Relaxed structures: Cmc21 Sr2Nb2O7(010) on Pbca PdSe2(001)

3 cells of Sr2Nb2O7(010) on 2 of PdSe2(001), with [001] along [100]; the film is strained by +1.1% and −0.7% in the plane and +0.1% along its normal. The learned potential PET-MAD placed the film on the substrate, for up to three pairs of terminations. DFT then relaxed up to 6 Å on each side of the interface, with the rest of the substrate held and the rest of the film rigid, and the same atoms of each slab alone.

The interface (24 Nb, 84 O, 24 Pd, 48 Se and 24 Sr atoms), relaxed in r2SCAN+rVV10:
204
Lattice="5.7768 0 0 0 11.8019 0 0 0 61.44" pbc="T T F"
Se 3.528 2.279 6.804
Se 5.144 5.23 6.805
Se 3.528 8.18 6.804
Se 5.144 11.131 6.805
Pd 2.916 0.036 7.59
Pd 5.754 2.988 7.594
Pd 2.916 5.937 7.59
Pd 5.754 8.889 7.594
Se 0.643 0.716 8.249
Se 2.252 3.667 8.249
Se 0.643 6.617 8.249
Se 2.252 9.568 8.249
Se 3.531 0.692 10.616
Se 5.135 3.641 10.617
Se 3.531 6.592 10.616
Se 5.135 9.542 10.617
Pd 0 0 11.321
Pd 2.888 2.95 11.321
Pd 0 5.901 11.321
Pd 2.888 8.851 11.321
Se 0.646 2.25 12.042
Se 2.242 5.2 12.042
Se 0.646 8.151 12.042
Se 2.242 11.101 12.042
Se 3.534 2.25 14.471
Se 5.131 5.2 14.471
Se 3.534 8.151 14.471
Se 5.131 11.101 14.471
Pd 2.888 0 15.193
Pd 0 2.95 15.193
Pd 2.888 5.901 15.193
Pd 0 8.851 15.193
Se 0.646 0.701 15.915
Se 2.242 3.651 15.915
Se 0.646 6.601 15.915
Se 2.242 9.552 15.915
Se 3.534 0.701 18.344
Se 5.131 3.651 18.344
Se 3.534 6.601 18.344
Se 5.131 9.552 18.344
Pd 0 0 19.065
Pd 2.888 2.95 19.065
Pd 0 5.901 19.065
Pd 2.888 8.851 19.065
Se 0.646 2.25 19.787
Se 2.242 5.2 19.787
Se 0.646 8.151 19.787
Se 2.242 11.101 19.787
Se 3.534 2.25 22.216
Se 5.131 5.2 22.216
Se 3.534 8.151 22.216
Se 5.131 11.101 22.216
Pd 2.888 0 22.938
Pd 0 2.95 22.938
Pd 2.888 5.901 22.938
Pd 0 8.851 22.938
Se 0.647 0.704 23.65
Se 2.242 9.552 23.65
Se 2.244 3.653 23.659
Se 0.646 6.599 23.661
Se 3.537 0.8 25.998
Se 5.12 9.591 25.966
Se 3.534 6.632 26.139
Se 5.14 3.737 26.159
Pd 0.02 0.048 26.608
Pd 2.876 8.921 26.699
Pd 2.894 3.019 26.82
Pd 0.036 5.978 26.836
Se 2.24 11.163 27.387
Se 0.676 2.233 27.468
Se 0.643 8.272 27.483
Se 2.257 5.256 27.621
O 4.024 3.669 29.883
O 4.004 7.716 29.862
O 4.054 11.615 29.928
O 1.183 3.805 30.314
Sr 5.366 5.701 30.263
O 1.171 7.608 30.348
O 1.179 11.588 30.286
Sr 5.446 1.771 30.626
Sr 5.429 9.628 30.564
Nb 2.755 3.743 31.202
Nb 2.761 7.658 31.204
Nb 2.74 11.602 31.197
O 2.911 1.77 31.575
O 3.099 5.7 31.572
O 2.949 9.633 31.571
O 4.757 3.628 32.589
O 4.757 7.762 32.581
O 4.768 11.621 32.595
O 1.872 3.759 33.128
O 1.874 7.652 33.133
O 1.874 11.599 33.13
Nb 0.123 3.732 34.022
Nb 0.121 7.677 34.017
Nb 0.135 11.606 34.04
Sr 3.007 1.778 34.205
Sr 3.005 5.708 34.226
Sr 3.007 9.633 34.208
O 0.311 1.766 34.3
O 0.238 5.702 34.258
O 0.299 9.639 34.294
O 4.465 3.729 35.364
O 4.465 7.663 35.364
O 4.465 11.597 35.364
O 1.572 3.738 35.812
O 1.572 7.672 35.812
O 1.572 11.606 35.812
Sr 0.098 1.782 36.948
O 3.163 1.774 36.891
Sr 0.098 5.716 36.948
O 3.163 5.708 36.891
Sr 0.098 9.65 36.948
O 3.163 9.642 36.891
Nb 2.985 3.767 37.163
Nb 2.985 7.701 37.163
Nb 2.985 11.635 37.163
O 4.757 3.733 38.058
O 4.757 7.667 38.058
O 4.757 11.601 38.058
O 1.851 3.726 38.592
O 1.851 7.66 38.592
O 1.851 11.594 38.592
O 0.142 1.772 39.603
O 0.142 5.707 39.603
O 0.142 9.64 39.603
Nb 5.683 3.751 39.918
Nb 5.683 7.685 39.918
Nb 5.683 11.619 39.918
O 4.17 3.743 40.921
O 4.17 7.677 40.921
O 4.17 11.611 40.921
Sr 2.583 1.786 41.086
Sr 2.583 5.72 41.086
Sr 2.583 9.653 41.086
O 1.118 3.743 41.338
O 1.118 7.677 41.338
O 1.118 11.611 41.338
O 4.008 1.776 43.171
O 4.008 5.71 43.171
O 4.008 9.643 43.171
Sr 5.474 3.748 43.422
Sr 5.474 7.682 43.422
Sr 5.474 11.616 43.422
O 1.284 1.77 43.587
O 1.284 5.704 43.587
O 1.284 9.638 43.587
Nb 2.797 1.773 44.591
Nb 2.797 5.707 44.591
Nb 2.797 9.641 44.591
O 3.026 3.737 44.905
O 3.026 7.671 44.905
O 3.026 11.605 44.905
O 4.734 1.765 45.922
O 4.734 5.699 45.922
O 4.734 9.632 45.922
O 1.868 1.765 46.453
O 1.868 5.699 46.453
O 1.868 9.633 46.453
Nb 0.097 1.804 47.347
Nb 0.097 5.738 47.347
Nb 0.097 9.672 47.347
O 0.274 3.742 47.617
Sr 2.989 3.746 47.559
O 0.274 7.676 47.617
Sr 2.989 7.68 47.559
O 0.274 11.61 47.617
Sr 2.989 11.614 47.559
O 4.465 1.762 48.701
O 4.465 5.696 48.701
O 4.465 9.63 48.701
O 1.572 1.771 49.149
O 1.572 5.705 49.149
O 1.572 9.639 49.149
O 3.165 3.739 50.229
O 3.165 7.673 50.229
O 3.165 11.607 50.229
Sr 0.11 3.748 50.307
Sr 0.11 7.682 50.307
Sr 0.11 11.616 50.307
Nb 3.01 1.779 50.488
Nb 3.01 5.713 50.488
Nb 3.01 9.647 50.488
O 4.762 1.776 51.385
O 4.762 5.71 51.385
O 4.762 9.644 51.385
O 1.892 1.772 51.942
O 1.892 5.706 51.942
O 1.892 9.639 51.942
O 0.049 3.745 52.948
O 0.049 7.679 52.948
O 0.049 11.613 52.948
Nb 5.582 1.78 53.342
Nb 5.582 5.713 53.342
Nb 5.582 9.647 53.342
Sr 2.49 3.749 53.921
Sr 2.49 7.683 53.921
Sr 2.49 11.617 53.921
O 4.012 1.778 54.229
O 4.012 5.712 54.229
O 4.012 9.646 54.229
O 1.116 1.776 54.609
O 1.116 5.71 54.609
O 1.116 9.644 54.609

The strained slab of Cmc21 Sr2Nb2O7(010) alone (24 Nb, 84 O and 24 Sr atoms), relaxed in r2SCAN+rVV10:
132
Lattice="5.7768 0 0 0 11.8019 0 0 0 38.4" pbc="T T F"
O 4.069 3.748 6.847
O 4.069 7.682 6.848
O 4.069 11.616 6.847
O 1.198 3.748 7.234
O 1.198 7.682 7.233
O 1.198 11.617 7.233
Sr 5.447 1.781 7.516
Sr 5.448 5.715 7.517
Sr 5.448 9.649 7.517
Nb 2.768 3.749 8.123
Nb 2.767 7.683 8.123
Nb 2.767 11.617 8.123
O 3.001 1.781 8.517
O 3.001 5.715 8.517
O 3 9.649 8.517
O 4.809 3.747 9.528
O 4.809 7.682 9.528
O 4.809 11.614 9.528
O 1.909 3.746 10.07
O 1.909 7.68 10.07
O 1.909 11.615 10.07
Nb 0.169 3.749 10.974
Nb 0.169 7.683 10.974
Nb 0.169 11.617 10.974
O 0.324 1.779 11.227
Sr 3.045 1.784 11.151
O 0.324 5.713 11.227
Sr 3.045 5.718 11.151
O 0.325 9.647 11.227
Sr 3.045 9.652 11.151
O 4.508 3.738 12.309
O 4.508 7.672 12.309
O 4.508 11.606 12.309
O 1.615 3.747 12.757
O 1.615 7.681 12.757
O 1.615 11.614 12.757
O 3.207 1.783 13.836
O 3.207 5.717 13.836
O 3.207 9.651 13.836
Sr 0.141 1.791 13.893
Sr 0.141 5.725 13.893
Sr 0.141 9.659 13.893
Nb 3.028 3.776 14.108
Nb 3.028 7.71 14.108
Nb 3.028 11.644 14.108
O 4.8 3.742 15.003
O 4.8 7.676 15.003
O 4.8 11.61 15.003
O 1.894 3.735 15.537
O 1.894 7.669 15.537
O 1.894 11.603 15.537
O 0.185 1.781 16.547
O 0.185 5.715 16.547
O 0.185 9.649 16.547
Nb 5.727 3.76 16.863
Nb 5.727 7.694 16.863
Nb 5.727 11.627 16.863
O 4.213 3.752 17.866
O 4.213 7.686 17.866
O 4.213 11.62 17.866
Sr 2.626 1.794 18.031
Sr 2.626 5.728 18.031
Sr 2.626 9.662 18.031
O 1.161 3.752 18.283
O 1.161 7.686 18.283
O 1.161 11.62 18.283
O 4.051 1.784 20.116
O 4.051 5.718 20.116
O 4.051 9.652 20.116
Sr 5.518 3.756 20.367
Sr 5.518 7.69 20.367
Sr 5.518 11.624 20.367
O 1.327 1.779 20.532
O 1.327 5.713 20.532
O 1.327 9.647 20.532
Nb 2.84 1.782 21.535
Nb 2.84 5.716 21.535
Nb 2.84 9.65 21.535
O 3.069 3.745 21.85
O 3.069 7.679 21.85
O 3.069 11.613 21.85
O 4.777 1.773 22.867
O 4.777 5.707 22.867
O 4.777 9.641 22.867
O 1.911 1.773 23.398
O 1.911 5.707 23.398
O 1.911 9.641 23.398
Nb 0.14 1.813 24.292
Nb 0.14 5.747 24.292
Nb 0.14 9.681 24.292
Sr 3.032 3.755 24.504
Sr 3.032 7.688 24.504
Sr 3.032 11.623 24.504
O 0.317 3.751 24.561
O 0.317 7.685 24.561
O 0.317 11.619 24.561
O 4.508 1.771 25.646
O 4.508 5.705 25.646
O 4.508 9.639 25.646
O 1.615 1.78 26.094
O 1.615 5.714 26.094
O 1.615 9.648 26.094
O 3.208 3.748 27.174
O 3.208 7.682 27.174
O 3.208 11.616 27.174
Sr 0.153 3.757 27.252
Sr 0.153 7.691 27.252
Sr 0.153 11.625 27.252
Nb 3.054 1.788 27.433
Nb 3.054 5.721 27.433
Nb 3.054 9.655 27.433
O 4.805 1.785 28.33
O 4.805 5.718 28.33
O 4.805 9.652 28.33
O 1.935 1.78 28.887
O 1.935 5.714 28.887
O 1.935 9.648 28.887
O 0.092 3.754 29.893
O 0.092 7.688 29.893
O 0.092 11.622 29.893
Nb 5.625 1.788 30.287
Nb 5.625 5.722 30.287
Nb 5.625 9.656 30.287
Sr 2.533 3.757 30.866
Sr 2.533 7.691 30.866
Sr 2.533 11.625 30.866
O 4.055 1.786 31.174
O 4.055 5.72 31.174
O 4.055 9.654 31.174
O 1.159 1.785 31.554
O 1.159 5.719 31.554
O 1.159 9.653 31.554
